Relaxed structures: Pnma PtSi(101) on Pnma TiSi(110)

5 cells of PtSi(101) on 4 of TiSi(110), with [1-1-1] along [1-11]; the film is strained by +2.0% and −1.1% in the plane and −0.1% along its normal. The learned potential PET-MAD placed the film on the substrate, for up to three pairs of terminations. DFT then relaxed up to 6 Å on each side of the interface, with the rest of the substrate held and the rest of the film rigid, and the same atoms of each slab alone.

The interface (60 Pt, 124 Si and 64 Ti atoms), relaxed in r2SCAN+rVV10:
248
Lattice="4.9881 7.4433 0 -14.9643 7.4433 0 0 0 38.4" pbc="T T F"
Ti -8.03 5.649 7.297
Ti -3.042 5.649 7.297
Ti 1.946 5.649 7.297
Ti -8.03 13.092 7.297
Si -5.536 4.837 7.369
Si -0.548 4.837 7.369
Si -10.524 12.28 7.369
Si -5.536 12.28 7.369
Si -13.182 8.117 7.593
Si -8.194 8.117 7.593
Si -3.206 8.117 7.593
Si 1.782 8.117 7.593
Ti -10.599 7.326 8.247
Ti -5.611 7.326 8.247
Ti -0.623 7.326 8.247
Ti 4.365 7.326 8.247
Ti -4.351 2.788 8.674
Ti 0.637 2.789 8.674
Ti -9.339 10.232 8.674
Ti -4.351 10.232 8.674
Si -1.806 2.089 8.844
Si -11.782 9.532 8.844
Si -6.794 9.532 8.844
Si -1.806 9.532 8.844
Si -9.294 5.229 9.357
Si -4.306 5.229 9.357
Si 0.682 5.229 9.357
Si -9.294 12.672 9.357
Ti -6.86 4.489 9.731
Ti -1.872 4.489 9.731
Ti -11.848 11.932 9.731
Ti -6.86 11.932 9.731
Ti -13.114 7.371 10.175
Ti -8.126 7.371 10.175
Ti -3.138 7.371 10.175
Ti 1.85 7.371 10.175
Si -10.722 6.614 10.639
Si -5.734 6.614 10.639
Si -0.746 6.614 10.639
Si 4.242 6.614 10.639
Si -3.185 2.362 10.872
Si -13.161 9.805 10.872
Si -8.173 9.805 10.872
Si -3.185 9.805 10.872
Ti -0.634 1.622 11.277
Ti -10.61 9.065 11.277
Ti -5.622 9.065 11.277
Ti -0.634 9.065 11.277
Ti -4.353 4.475 11.783
Ti 0.636 4.475 11.783
Ti -9.341 11.918 11.783
Ti -4.353 11.918 11.783
Si -6.762 3.738 12.18
Si -1.774 3.738 12.18
Si -11.75 11.181 12.18
Si -6.762 11.181 12.18
Si -9.254 6.939 12.45
Si -4.266 6.939 12.45
Si 0.722 6.939 12.45
Si -9.254 14.382 12.45
Ti -11.831 6.191 12.867
Ti -6.843 6.191 12.867
Ti -1.855 6.191 12.867
Ti 3.133 6.191 12.867
Ti -3.133 1.627 13.337
Ti -13.109 9.07 13.337
Ti -8.121 9.07 13.337
Ti -3.133 9.07 13.337
Si -0.714 0.878 13.738
Si -10.695 8.311 13.763
Si -5.713 8.314 13.784
Si -0.72 8.317 13.751
Si -8.205 4.104 14.038
Si -3.217 4.111 14.019
Si 1.774 4.096 14.023
Si -8.192 11.537 14.048
Ti -5.621 3.36 14.416
Ti -0.641 3.356 14.43
Ti -10.605 10.787 14.436
Ti -5.629 10.789 14.472
Ti -4.35 6.226 14.936
Ti 0.626 6.202 14.921
Ti -9.352 13.649 14.939
Ti -9.348 6.218 14.962
Si -6.779 5.497 15.329
Si -1.805 5.49 15.332
Si 3.195 5.457 15.348
Si -6.786 12.916 15.371
Si 0.726 1.222 15.594
Si -9.235 8.678 15.608
Si -4.259 8.689 15.633
Si 0.733 8.66 15.598
Ti 3.135 7.914 16
Ti -11.842 7.937 16.081
Ti -1.845 7.937 16.063
Ti -6.834 7.936 16.154
Ti -3.096 3.38 16.444
Ti 1.881 3.35 16.451
Ti -8.095 10.788 16.526
Ti -3.119 10.844 16.5
Si -0.729 2.603 16.843
Si -0.658 10.108 16.818
Si -10.641 10.076 16.864
Si -5.673 10.086 16.957
Si -8.174 5.829 17.283
Si -3.22 5.783 17.31
Si 1.768 5.771 17.276
Si -8.184 13.202 17.314
Ti -0.668 5.062 17.535
Ti -5.663 5.112 17.55
Ti -10.612 12.491 17.616
Ti -5.61 12.569 17.636
Ti -14.338 7.952 18.046
Ti -9.407 7.969 18.052
Ti -4.316 7.991 18.105
Ti 0.665 8.047 18.103
Si 3.213 7.184 18.481
Si -1.728 7.147 18.572
Si 0.628 3.092 18.652
Si -4.273 3.277 18.653
Si -11.793 7.117 18.676
Si -6.756 7.145 18.781
Si -9.231 10.461 18.834
Si -4.285 10.687 18.837
Ti -11.966 9.7 18.888
Ti -1.862 9.674 18.85
Ti -1.96 2.164 18.98
Ti -6.75 9.7 19.177
Si -9.054 5.882 19.885
Si -10.214 13.779 20.184
Pt -10.634 11.414 20.547
Pt -6.009 12.062 20.545
Pt -6.7 5.396 20.559
Pt 2.177 7 20.645
Si -0.212 7.37 20.619
Pt -2.299 6.101 20.696
Pt -13.173 7.578 20.658
Pt -8.511 8.103 20.656
Pt -4.17 9.093 20.684
Pt 0.369 9.721 20.748
Pt -0.136 3.191 20.843
Si 1.961 4.551 20.796
Si -10.825 8.773 20.82
Si -2.02 10.495 21.096
Si -4.274 4.789 21.164
Si -8.154 10.858 21.16
Si -6.091 7.771 21.371
Si -2.139 1.855 21.537
Si -7.37 13.325 22.149
Si 0.525 1.351 22.24
Si -1.543 4.473 22.229
Si -3.488 7.389 22.242
Si -5.412 10.472 22.221
Si -7.596 4.864 22.827
Si -11.439 10.817 22.805
Si 1.483 6.31 22.882
Si -9.478 7.723 22.858
Pt -7.445 9.158 23.008
Si -0.544 9.228 22.963
Pt -3.494 3.162 23.125
Pt 1.148 3.916 23.134
Pt -9.96 5.367 23.141
Pt -5.49 6.085 23.079
Pt -0.932 6.834 23.114
Pt -11.866 8.401 23.053
Pt -9.297 11.941 23.059
Pt 3.5 7.651 23.169
Pt -2.975 9.835 23.155
Pt 0.62 1.425 24.633
Pt -1.419 4.387 24.638
Pt -3.426 7.372 24.631
Pt -5.441 10.334 24.641
Pt -7.422 13.362 24.616
Pt -5.902 3.685 24.678
Pt 3.138 5.173 24.66
Pt -7.889 6.678 24.659
Pt 1.062 8.148 24.69
Pt -9.88 9.585 24.678
Si -9.798 13.889 24.747
Si -1.832 1.988 24.826
Si -3.843 4.984 24.827
Si -5.839 7.945 24.807
Si -7.832 10.935 24.806
Si 1.036 3.858 25.488
Si -9.937 5.347 25.488
Si -0.959 6.835 25.488
Si -11.933 8.324 25.488
Si -2.954 9.813 25.488
Si -7.183 4.981 26.271
Si 1.796 6.47 26.271
Si -9.178 7.958 26.271
Si -0.199 9.447 26.271
Si -11.173 10.936 26.271
Si -0.278 0.884 26.965
Si -2.273 3.861 26.965
Si -4.269 6.838 26.965
Si -6.264 9.816 26.965
Si -8.259 12.793 26.965
Pt -2.677 1.466 27.144
Pt -4.673 4.443 27.144
Pt -0.226 5.173 27.087
Pt -11.2 6.662 27.087
Pt -6.668 7.421 27.144
Pt -2.221 8.15 27.087
Pt -13.195 9.639 27.087
Pt -8.663 10.398 27.144
Pt -4.216 11.128 27.087
Pt -10.658 13.375 27.144
Pt -7.193 4.963 28.635
Pt 1.785 6.451 28.635
Pt -9.189 7.94 28.635
Pt -0.21 9.429 28.635
Pt -11.184 10.917 28.635
Pt -0.625 2.744 28.67
Pt -2.621 5.721 28.67
Pt -13.594 7.21 28.67
Pt -4.616 8.698 28.67
Pt -6.611 11.676 28.67
Si 1.449 4.078 28.908
Si -9.524 5.566 28.908
Si -0.546 7.055 28.908
Si -11.519 8.544 28.908
Si -2.541 10.032 28.908
Si -2.575 1.487 29.582
Si -4.571 4.464 29.582
Si -6.566 7.441 29.582
Si -8.561 10.418 29.582
Si -10.556 13.396 29.582
Si 0.183 1.113 30.519
Si -1.812 4.09 30.519
Si -3.808 7.067 30.519
Si -5.803 10.045 30.519
Si -7.798 13.022 30.519
Pt -3.835 2.798 31.015
Pt 0.723 3.592 31.049
Pt -5.83 5.776 31.015
Pt -1.272 6.57 31.049
Pt 3.149 7.264 31.015
Pt -12.246 8.058 31.049
Pt -7.825 8.753 31.015
Pt -3.267 9.547 31.049
Pt -9.82 11.73 31.015
Pt -5.263 12.524 31.049
Si -7.912 4.491 31.133
Si 1.067 5.979 31.133
Si -9.907 7.468 31.133
Si -0.929 8.957 31.133
Si -11.902 10.445 31.133

The strained slab of Pnma PtSi(101) alone (60 Pt and 60 Si atoms), relaxed in r2SCAN+rVV10:
120
Lattice="4.9881 7.4433 0 -14.9643 7.4433 0 0 0 24" pbc="T T F"
Si 1.72 4.449 6.766
Si -9.226 5.919 6.775
Si -0.265 7.431 6.789
Si -11.217 8.916 6.792
Si -2.272 10.388 6.766
Pt -6.947 5.311 6.867
Pt 2.009 6.826 6.862
Pt -8.93 8.302 6.859
Pt 0.005 9.815 6.86
Pt -10.967 11.311 6.862
Pt -0.281 3.07 6.974
Pt -2.275 6.048 6.981
Pt -13.233 7.53 6.986
Pt -4.282 9.027 6.969
Pt -6.243 11.985 6.969
Si -2.272 1.742 7.462
Si -4.274 4.728 7.46
Si -6.282 7.709 7.451
Si -8.24 10.659 7.458
Si -10.238 13.647 7.465
Si 0.413 1.37 8.373
Si -1.589 4.344 8.377
Si -3.588 7.33 8.373
Si -5.577 10.292 8.389
Si -7.551 13.262 8.373
Si -7.558 4.722 9.031
Si 1.431 6.21 9.028
Si -9.545 7.699 9.02
Si -0.573 9.192 9.027
Si -11.54 10.682 9.026
Pt -3.503 3.024 9.282
Pt 1.107 3.838 9.309
Pt -9.878 5.333 9.311
Pt -5.504 6.014 9.282
Pt -0.886 6.817 9.307
Pt 3.491 7.485 9.278
Pt -11.855 8.311 9.306
Pt -7.497 8.983 9.301
Pt -2.892 9.791 9.31
Pt -9.469 11.941 9.277
Pt 0.548 1.38 10.805
Pt -1.449 4.359 10.805
Pt -3.444 7.331 10.805
Pt -5.434 10.311 10.812
Pt -7.435 13.291 10.806
Pt -5.907 3.618 10.876
Pt 3.078 5.104 10.876
Pt -7.904 6.594 10.88
Pt 1.08 8.081 10.877
Pt -9.899 9.57 10.883
Si -1.863 1.949 10.975
Si -3.86 4.925 10.974
Si -5.853 7.901 10.979
Si -7.847 10.88 10.982
Si -9.842 13.857 10.973
Si 1.01 3.792 11.659
Si -9.964 5.281 11.659
Si -0.985 6.769 11.659
Si -11.959 8.258 11.659
Si -2.98 9.747 11.659
Si -7.209 4.915 12.442
Si 1.77 6.404 12.442
Si -9.204 7.892 12.442
Si -0.226 9.381 12.442
Si -11.199 10.87 12.442
Si -0.304 0.818 13.136
Si -2.3 3.795 13.136
Si -4.295 6.772 13.136
Si -6.29 9.75 13.136
Si -8.285 12.727 13.136
Pt -2.704 1.4 13.315
Pt -4.699 4.378 13.315
Pt -0.252 5.107 13.258
Pt -11.226 6.596 13.258
Pt -6.694 7.355 13.315
Pt -2.247 8.085 13.258
Pt -13.221 9.573 13.258
Pt -8.689 10.332 13.315
Pt -4.243 11.062 13.258
Pt -10.684 13.309 13.315
Pt -0.652 2.678 14.841
Pt -7.22 4.897 14.806
Pt -2.647 5.655 14.841
Pt 1.759 6.386 14.806
Pt -13.621 7.144 14.841
Pt -9.215 7.874 14.806
Pt -4.642 8.633 14.841
Pt -0.236 9.363 14.806
Pt -11.21 10.851 14.806
Pt -6.637 11.61 14.841
Si 1.423 4.012 15.079
Si -9.55 5.5 15.079
Si -0.572 6.989 15.079
Si -11.546 8.478 15.079
Si -2.567 9.966 15.079
Si -2.602 1.421 15.753
Si -4.597 4.398 15.753
Si -6.592 7.375 15.753
Si -8.587 10.353 15.753
Si -10.582 13.33 15.753
Si 0.157 1.047 16.69
Si -1.838 4.024 16.69
Si -3.834 7.002 16.69
Si -5.829 9.979 16.69
Si -7.824 12.956 16.69
Pt -3.861 2.733 17.186
Pt 0.697 3.527 17.221
Pt -5.856 5.71 17.186
Pt -1.298 6.504 17.221
Pt 3.122 7.199 17.186
Pt -12.272 7.992 17.221
Pt -7.851 8.687 17.186
Pt -3.294 9.481 17.221
Pt -9.847 11.665 17.186
Pt -5.289 12.458 17.221
Si -7.938 4.425 17.304
Si 1.04 5.914 17.304
Si -9.933 7.402 17.304
Si -0.955 8.891 17.304
Si -11.929 10.38 17.304

The interface (60 Pt, 124 Si and 64 Ti atoms), relaxed in r2SCAN+rVV10:
248
Lattice="4.9881 7.4433 0 -14.9643 7.4433 0 0 0 38.4" pbc="T T F"
Si -13.129 8.054 7.146
Si -8.141 8.054 7.146
Si -3.152 8.054 7.146
Si 1.836 8.054 7.146
Ti -10.615 7.457 7.763
Ti -5.627 7.457 7.763
Ti -0.639 7.457 7.763
Ti 4.349 7.457 7.763
Si -1.855 2.145 8.346
Ti -4.386 2.746 8.264
Ti 0.602 2.746 8.264
Si -11.831 9.588 8.346
Si -6.843 9.588 8.346
Si -1.855 9.588 8.346
Ti -9.374 10.189 8.264
Ti -4.386 10.189 8.264
Si -9.343 5.261 8.617
Si -4.355 5.261 8.617
Si 0.633 5.261 8.617
Si -9.343 12.705 8.617
Ti -6.884 4.509 9.275
Ti -1.896 4.509 9.275
Ti -11.873 11.953 9.275
Ti -6.884 11.953 9.275
Ti -13.111 7.362 9.674
Ti -8.123 7.362 9.674
Ti -3.135 7.362 9.674
Ti 1.853 7.362 9.674
Si -10.696 6.593 10.093
Si -5.708 6.593 10.093
Si -0.72 6.593 10.093
Si 4.268 6.593 10.093
Si -3.172 2.371 10.398
Si -13.149 9.814 10.398
Si -8.161 9.814 10.398
Si -3.172 9.814 10.398
Ti -0.628 1.622 10.771
Ti -10.604 9.065 10.771
Ti -5.616 9.065 10.771
Ti -0.628 9.065 10.771
Ti -4.343 4.509 11.213
Ti 0.646 4.509 11.213
Ti -9.331 11.952 11.213
Ti -4.343 11.952 11.213
Si -6.744 3.751 11.679
Si -1.756 3.751 11.679
Si -11.732 11.195 11.679
Si -6.744 11.195 11.679
Si -9.251 6.955 11.946
Si -4.263 6.955 11.946
Si 0.725 6.955 11.946
Si -9.251 14.399 11.946
Ti -11.835 6.202 12.366
Ti -6.847 6.202 12.366
Ti -1.859 6.202 12.366
Ti 3.129 6.202 12.366
Ti -3.133 1.627 12.818
Ti -13.109 9.07 12.818
Ti -8.121 9.07 12.818
Ti -3.133 9.07 12.818
Si -0.722 0.879 13.235
Si -10.698 8.322 13.235
Si -5.71 8.322 13.235
Si -0.722 8.322 13.235
Si -8.204 4.101 13.514
Si -3.216 4.101 13.514
Si 1.772 4.101 13.514
Si -8.204 11.544 13.514
Ti -5.627 3.353 13.931
Ti -0.639 3.353 13.931
Ti -10.615 10.796 13.931
Ti -5.627 10.796 13.931
Ti -9.334 6.245 14.391
Ti -4.358 6.227 14.381
Ti 0.643 6.229 14.402
Ti -9.34 13.68 14.395
Si -6.766 5.481 14.794
Si -1.777 5.485 14.781
Si 3.224 5.48 14.812
Si -6.742 12.931 14.822
Si 0.719 1.255 15.132
Si -9.263 8.732 15.094
Si -4.265 8.687 15.095
Si 0.728 8.69 15.094
Ti -6.849 7.948 15.52
Ti -1.85 7.927 15.518
Ti 3.141 7.943 15.529
Ti -11.812 7.987 15.537
Ti -3.122 3.382 15.983
Ti 1.885 3.392 16.002
Ti -3.111 10.811 15.994
Ti -8.123 10.85 16.029
Si -0.718 2.625 16.417
Si -0.721 10.023 16.404
Si -5.658 10.099 16.374
Si -10.655 10.121 16.482
Si -8.192 5.847 16.633
Si -3.198 5.883 16.624
Si -8.175 13.368 16.618
Si 1.808 5.87 16.676
Ti -5.608 5.047 16.998
Ti -0.612 5.102 16.969
Ti -10.601 12.634 17.059
Ti -5.639 12.592 17.141
Ti -9.367 7.945 17.498
Ti 0.593 7.915 17.541
Ti -4.338 7.951 17.557
Ti -14.374 7.955 17.67
Si -6.751 7.115 18.057
Si 3.04 7.347 18.099
Si -11.875 7.364 18.082
Si -1.818 7.146 18.159
Si -4.301 2.868 18.269
Si 0.65 3.028 18.302
Si -4.253 10.343 18.329
Ti -6.876 9.626 18.474
Si -9.344 10.337 18.551
Ti -1.822 2.392 18.716
Ti -1.809 9.61 18.706
Ti -11.896 9.812 18.728
Ti -3.203 5.028 18.917
Ti -8.086 12.537 18.903
Ti -8.118 5.036 19.02
Ti 1.919 5.073 19.086
Si -0.625 5.098 19.393
Si -5.622 4.574 19.452
Si -10.513 13.47 19.462
Si -10.29 6.517 19.595
Pt -5.647 11.608 19.902
Pt -8.131 7.75 19.969
Pt -12.711 7.612 20.629
Pt -4.177 9.265 20.627
Si -0.17 0.819 20.665
Pt -4.456 2.727 20.735
Pt -10.347 11.393 20.698
Pt 0.197 3.203 20.781
Si -4.452 6.889 20.798
Pt 2.628 7.116 20.821
Pt -1.993 6.447 20.886
Si -2.24 3.875 20.987
Si -6.629 9.559 20.975
Pt -6.668 5.742 21.216
Si -8.027 12.663 21.298
Si 0.557 5.943 21.423
Si -1.622 8.926 21.361
Si -12.386 10.188 21.382
Si -8.725 4.418 21.634
Si -10.345 7.549 21.75
Si 3.298 5.375 22.339
Si 1.301 8.491 22.318
Si -5.763 3.943 22.41
Si -7.953 7.306 22.418
Si -9.607 9.808 22.373
Si -13.808 7.354 22.928
Si -0.8 2.888 23.03
Si -4.85 8.845 22.958
Si -2.805 5.918 23.074
Si -6.796 11.934 23.124
Pt -3.216 3.509 23.245
Pt 1.222 4.272 23.17
Pt -0.724 7.262 23.212
Pt -2.812 10.134 23.195
Pt -9.802 5.763 23.345
Pt -5.118 6.476 23.321
Pt 3.805 7.967 23.26
Pt -11.908 8.745 23.29
Pt -7.25 9.522 23.284
Pt -9.439 12.49 23.308
Pt -5.697 4.002 24.805
Pt -1.202 4.798 24.816
Pt 3.163 5.527 24.824
Pt -7.712 7.023 24.83
Pt 1.272 8.494 24.764
Pt -9.758 10.027 24.792
Pt -5.176 10.742 24.847
Pt 0.746 1.852 24.858
Pt -12.211 6.286 24.867
Pt -3.174 7.772 24.854
Si -8.1 4.603 24.978
Si 0.824 6.106 24.963
Si -10.156 7.628 25.046
Si -1.131 9.062 24.969
Si -12.143 10.568 24.99
Si -3.26 3.494 25.66
Si -5.255 6.471 25.66
Si 3.724 7.96 25.66
Si -7.25 9.449 25.66
Si -9.245 12.426 25.66
Si -0.505 3.129 26.443
Si -2.5 6.106 26.443
Si -13.474 7.594 26.443
Si -4.495 9.083 26.443
Si -6.491 12.06 26.443
Si -6.569 3.497 27.137
Si 2.409 4.986 27.137
Si -8.565 6.474 27.137
Si 0.414 7.963 27.137
Si -10.56 9.452 27.137
Pt -2.527 1.832 27.259
Pt -4.522 4.809 27.259
Pt 0.01 5.568 27.316
Pt -10.964 7.057 27.316
Pt -6.517 7.787 27.259
Pt -1.985 8.545 27.316
Pt -12.959 10.034 27.316
Pt -8.513 10.764 27.259
Pt -3.981 11.523 27.316
Pt -10.508 13.741 27.259
Pt -0.516 3.11 28.807
Pt -6.917 5.357 28.842
Pt -2.511 6.088 28.807
Pt 2.062 6.846 28.842
Pt -13.485 7.576 28.807
Pt -8.912 8.335 28.842
Pt -4.506 9.065 28.807
Pt 0.067 9.823 28.842
Pt -10.907 11.312 28.842
Pt -6.501 12.042 28.807
Si -0.851 0.736 29.08
Si -2.847 3.714 29.08
Si -4.842 6.691 29.08
Si -6.837 9.668 29.08
Si -8.832 12.646 29.08
Si 0.112 5.589 29.754
Si -10.862 7.077 29.754
Si -1.883 8.566 29.754
Si -12.857 10.055 29.754
Si -3.879 11.543 29.754
Si -6.108 3.726 30.691
Si 2.87 5.215 30.691
Si -8.104 6.704 30.691
Si 0.875 8.192 30.691
Si -10.099 9.681 30.691
Pt -3.573 3.229 31.221
Pt 0.848 3.923 31.187
Pt -10.126 5.412 31.187
Pt -5.568 6.206 31.221
Pt -1.148 6.901 31.187
Pt 3.41 7.694 31.221
Pt -12.121 8.389 31.187
Pt -7.564 9.183 31.221
Pt -3.143 9.878 31.187
Pt -9.559 12.16 31.221
Si -1.234 2.638 31.305
Si -3.229 5.616 31.305
Si -14.203 7.104 31.305
Si -5.225 8.593 31.305
Si -7.22 11.57 31.305
